Relaxed point defects in Ca3As2Cd2Se2 (R-3m)

Each is one defect in a periodic cell, named by the atoms that it adds and removes. Nearby atoms may have rearranged, and its site needn't be the most stable one. Unless it was free, the lattice is the bulk crystal's, which may come from another functional.

One Se vacancy (As28Ca42Cd28Se27), relaxed in r2SCAN:
125
Lattice="-10.8139 -3.746 0 19.465 -3.746 0 -2.1628 1.2487 27.9794" pbc="T T T"
Ca -6.489 -3.747 0.007
Ca -2.162 -3.745 0.004
Ca 2.163 -3.744 0.007
Ca 6.487 -3.746 0.004
Ca 10.815 -3.747 0.004
Ca 15.14 -3.746 0.005
Ca 0.002 -0.001 0.007
As 0.002 -4.994 1.732
As 4.326 -4.994 1.734
As 8.652 -4.994 1.732
As 12.978 -4.994 1.733
As -2.162 -1.248 1.733
As 2.164 -1.248 1.738
As 6.489 -1.247 1.732
Cd 6.49 -6.242 2.697
Cd 10.815 -6.241 2.699
Cd -4.326 -2.497 2.696
Cd -0.001 -2.497 2.699
Cd 4.327 -2.497 2.699
Cd 8.652 -2.496 2.694
Cd 12.977 -2.496 2.697
Cd 0 -4.988 4.603
Cd 4.328 -4.99 4.604
Cd 8.658 -4.997 4.603
Cd 12.973 -4.995 4.604
Cd -2.16 -1.252 4.604
Cd 6.483 -1.253 4.603
Cd 2.163 -1.249 4.608
As 10.815 -6.25 5.582
As 6.492 -6.243 5.565
As -4.328 -2.5 5.565
As 0.005 -2.493 5.581
As 4.319 -2.494 5.583
As 8.651 -2.497 5.562
As 12.976 -2.494 5.565
Ca 2.161 -3.75 7.293
Ca -6.485 -3.744 7.293
Ca -2.16 -3.745 7.291
Ca 6.487 -3.744 7.291
Ca 10.813 -3.749 7.291
Ca 15.139 -3.746 7.288
Ca -0.004 0.003 7.293
Se 0 -4.996 8.965
Se 4.326 -4.994 8.964
Se 8.649 -4.996 8.965
Se 12.977 -4.993 8.964
Se -2.164 -1.248 8.964
Se 6.489 -1.247 8.965
Ca 6.489 -6.245 10.634
Ca -8.651 -2.487 10.629
Ca -4.328 -2.498 10.634
Ca -0.01 -2.503 10.629
Ca 4.335 -2.503 10.629
Ca 8.651 -2.497 10.636
Ca 12.978 -2.495 10.634
Se -6.498 -3.752 12.295
Se -2.161 -3.745 12.31
Se 2.162 -3.735 12.296
Se 6.486 -3.745 12.31
Se 10.814 -3.748 12.309
Se 15.139 -3.746 12.313
Se 0.009 -0.005 12.295
Ca 0 -4.993 13.986
Ca 4.325 -4.994 13.986
Ca 8.652 -4.996 13.986
Ca -6.489 -1.249 13.986
Ca -2.163 -1.249 13.986
Ca 2.163 -1.249 13.981
Ca 6.487 -1.25 13.986
Se 6.49 -6.244 15.659
Se -8.651 -2.498 15.66
Se -4.327 -2.499 15.659
Se 0 -2.497 15.66
Se 4.325 -2.497 15.66
Se 8.651 -2.498 15.66
Se 12.976 -2.496 15.659
Ca -6.489 -3.747 17.341
Ca -2.163 -3.746 17.34
Ca 2.162 -3.746 17.341
Ca 6.488 -3.747 17.34
Ca 10.814 -3.746 17.34
Ca 15.139 -3.746 17.34
Ca 0 -0.001 17.341
Se -0.001 -4.995 19.013
Se 4.325 -4.995 19.013
Se 8.651 -4.995 19.014
Se -6.489 -1.249 19.013
Se -2.164 -1.249 19.013
Se 2.162 -1.249 19.014
Se 6.488 -1.249 19.014
Ca 6.488 -6.244 20.692
Ca -8.651 -2.497 20.693
Ca -4.326 -2.498 20.692
Ca 0 -2.498 20.693
Ca 4.326 -2.498 20.693
Ca 8.651 -2.497 20.692
Ca 12.977 -2.498 20.692
As -6.488 -3.746 22.422
As -2.163 -3.746 22.422
As 2.163 -3.746 22.422
As 6.488 -3.746 22.422
As 10.814 -3.746 22.422
As -4.326 0 22.422
As 0 0 22.422
Cd 0 -4.994 23.386
Cd 4.325 -4.995 23.386
Cd 8.651 -4.995 23.385
Cd -6.489 -1.249 23.386
Cd -2.163 -1.248 23.385
Cd 2.162 -1.249 23.385
Cd 6.488 -1.249 23.386
Cd -6.488 -3.747 25.294
Cd -2.163 -3.747 25.295
Cd 2.163 -3.747 25.294
Cd 6.488 -3.747 25.295
Cd 10.814 -3.746 25.294
Cd -4.326 -0.001 25.294
Cd 0 -0.001 25.294
As 0 -4.995 26.257
As 4.326 -4.996 26.257
As 8.651 -4.995 26.256
As -6.489 -1.25 26.257
As -2.163 -1.249 26.256
As 2.162 -1.249 26.256
As 6.488 -1.249 26.257
